Relaxed structures from a DFT study of Sn on Sb's site at the intrinsic stacking fault on (111) in AlSb (F-43m)

They can include metastable forms, forms that only their symmetry keeps from distorting, and reference structures, such as a clean host or a free molecule. Many lattices were held, and may come from another functional. Learned potentials proposed many of the starting structures, and made any amorphous part.

A periodic cell with the fault and a point defect at one site (96 Al, 95 Sb and 1 Sn atoms, charge -1), relaxed in r2SCAN:
192
Lattice="13.1117 -7.5701 0 0 15.1401 0 0 0 28.5801" pbc="T T T"
Sb 6.559 -3.783 2.655
Sb 10.932 -3.788 2.65
Sb 4.384 -0.007 2.651
Sb 8.741 -0.003 2.655
Sb 2.185 3.801 2.651
Sb 6.55 3.782 2.651
Sb 10.923 3.787 2.655
Sb 0.003 7.572 2.655
Sb 4.368 7.572 2.655
Sb 8.741 7.567 2.655
Sb 13.099 7.563 2.651
Sb 2.185 11.362 2.65
Al 8.745 -5.047 3.538
Al 10.929 -1.264 3.538
Al 2.185 -1.248 3.534
Al 0.011 2.517 3.534
Al 4.359 2.517 3.535
Al 8.738 2.523 3.538
Al 6.554 6.306 3.538
Al 0.001 10.097 3.538
Al 4.37 10.097 3.538
Al 6.554 -1.26 3.553
Al 2.186 6.307 3.553
Al 10.928 6.31 3.553
Sb 8.743 -5.047 6.221
Sb 2.185 -1.261 6.219
Sb 6.562 -1.265 6.232
Sb 10.928 -1.263 6.221
Sb 0 2.524 6.218
Sb 4.37 2.523 6.219
Sb 8.739 2.523 6.221
Sb 2.185 6.315 6.232
Sb 6.554 6.307 6.221
Sb 10.921 6.305 6.232
Sb 0 10.096 6.221
Sb 4.371 10.096 6.221
Al 10.929 -6.308 7.113
Al 4.37 -2.521 7.113
Al 8.746 -2.525 7.117
Al 2.185 1.262 7.111
Al 6.554 1.262 7.113
Al 10.927 1.262 7.109
Al 0.001 5.045 7.113
Al 4.37 5.045 7.113
Al 8.737 5.044 7.117
Al 2.186 8.837 7.117
Al 6.556 8.832 7.109
Al 0.001 12.619 7.113
Sb 10.927 -6.308 9.792
Sb 4.37 -2.523 9.792
Sb 8.744 -2.525 9.794
Sb 2.185 1.262 9.79
Sb 6.556 1.262 9.792
Sb 10.927 1.262 9.788
Sb 0 5.047 9.792
Sb 4.371 5.046 9.792
Sb 8.739 5.045 9.795
Sb 2.185 8.835 9.794
Sb 6.556 8.832 9.788
Sb 0.001 12.617 9.792
Al 6.556 -3.785 10.689
Al 10.928 -3.786 10.693
Al 0.001 0 10.69
Al 4.371 0 10.69
Al 8.742 0.001 10.689
Al 2.186 3.785 10.69
Al 6.555 3.784 10.694
Al 10.927 3.785 10.688
Al 0 7.57 10.689
Al 4.371 7.57 10.689
Al 8.741 7.571 10.689
Al 2.186 11.357 10.693
Sb 6.555 -3.786 13.377
Sb 10.926 -3.785 13.381
Sb 0 0 13.379
Sb 4.37 0 13.379
Sb 8.741 0.001 13.377
Sb 2.185 3.785 13.379
Sb 6.556 3.785 13.381
Sb 10.927 3.784 13.377
Sb -0.001 7.57 13.377
Sb 4.372 7.57 13.377
Sb 8.741 7.571 13.377
Sb 2.185 11.355 13.381
Al 10.926 -6.309 14.282
Al 4.371 -2.523 14.282
Al 8.739 -2.522 14.28
Al 2.185 1.262 14.284
Al 6.556 1.261 14.282
Al 10.926 1.262 14.283
Al 0 5.047 14.282
Al 4.37 5.047 14.282
Al 8.743 5.048 14.28
Al 2.185 8.83 14.28
Al 6.556 8.832 14.283
Al -0.001 12.617 14.282
Sb 10.927 -6.308 16.967
Sb 4.371 -2.523 16.967
Sb 8.738 -2.521 16.964
Sb 2.186 1.262 16.969
Sb 6.556 1.263 16.967
Sb 10.927 1.262 16.969
Sb 0 5.047 16.967
Sb 4.371 5.047 16.967
Sb 8.745 5.049 16.964
Sb 2.186 8.828 16.964
Sb 6.556 8.832 16.969
Sb 0.001 12.617 16.967
Al 6.555 -3.784 17.868
Al 10.923 -3.782 17.861
Al 0 0 17.869
Al 4.372 0 17.869
Al 8.741 0.001 17.868
Al 2.186 3.786 17.869
Al 6.561 3.788 17.861
Al 10.928 3.786 17.868
Al 0 7.569 17.868
Al 4.371 7.569 17.868
Al 8.743 7.571 17.868
Al 2.186 11.351 17.861
Sb 6.554 -3.783 20.54
Sb 10.921 -3.781 20.53
Sb 0.002 0.002 20.539
Sb 4.369 0.002 20.539
Sb 8.739 0.001 20.541
Sb 2.186 3.783 20.539
Sb 6.562 3.789 20.53
Sb 10.929 3.787 20.54
Sb 0 7.568 20.54
Sb 4.371 7.568 20.541
Sb 8.743 7.572 20.54
Sb 2.185 11.349 20.53
Al 8.741 -5.044 21.435
Al 13.103 -5.041 21.433
Al 6.553 -1.259 21.439
Al 10.925 -1.262 21.435
Al 4.38 2.529 21.433
Al 8.742 2.526 21.435
Al 2.186 6.305 21.439
Al 6.559 6.308 21.435
Al 10.93 6.311 21.439
Al 0.002 10.092 21.435
Al 4.369 10.092 21.435
Al 2.186 13.869 21.433
Sb 8.744 -5.046 24.108
Sb 2.185 -1.252 24.094
Sb 6.55 -1.258 24.112
Sb 10.928 -1.263 24.108
Sb 0.008 2.519 24.094
Sb 4.363 2.519 24.094
Sb 8.739 2.524 24.108
Sb 2.185 6.302 24.112
Sb 6.555 6.307 24.108
Sb 10.932 6.312 24.112
Sb 0.001 10.096 24.108
Sb 4.37 10.096 24.108
Al 10.936 -6.3 25.007
Al 4.359 -2.518 25.007
Al 8.738 -2.521 24.999
Al 13.11 -2.535 25.007
Al 2.186 1.262 25.047
Al 6.546 1.27 25.007
Al 10.927 1.262 24.997
Al 4.373 5.035 25.007
Al 8.745 5.049 24.999
Al 2.186 8.828 24.999
Al 6.556 8.832 24.997
Al 0.012 12.622 25.007
Sb 4.383 -2.519 27.681
Sb 8.745 -2.525 27.675
Sb 6.559 1.249 27.681
Sn 2.185 1.262 27.671
Sb 10.926 1.262 27.672
Sb 8.738 5.045 27.675
Sb 0.01 5.056 27.681
Sb 4.361 5.057 27.681
Sb 13.099 5.051 27.681
Sb 2.185 8.836 27.675
Sb 6.556 8.832 27.672
Sb 10.923 8.819 27.681
Al 10.937 -3.79 28.547
Al 0.043 0.025 28.542
Al 4.329 0.025 28.541
Al 2.186 3.736 28.541
Al 6.546 3.78 28.547
Al 2.186 11.367 28.547
Al 8.744 0.002 28.553
Al 13.109 0.002 28.553
Al 10.926 3.782 28.553
Al 4.374 7.573 28.553
Al 8.738 7.572 28.553
Al 6.556 11.352 28.553
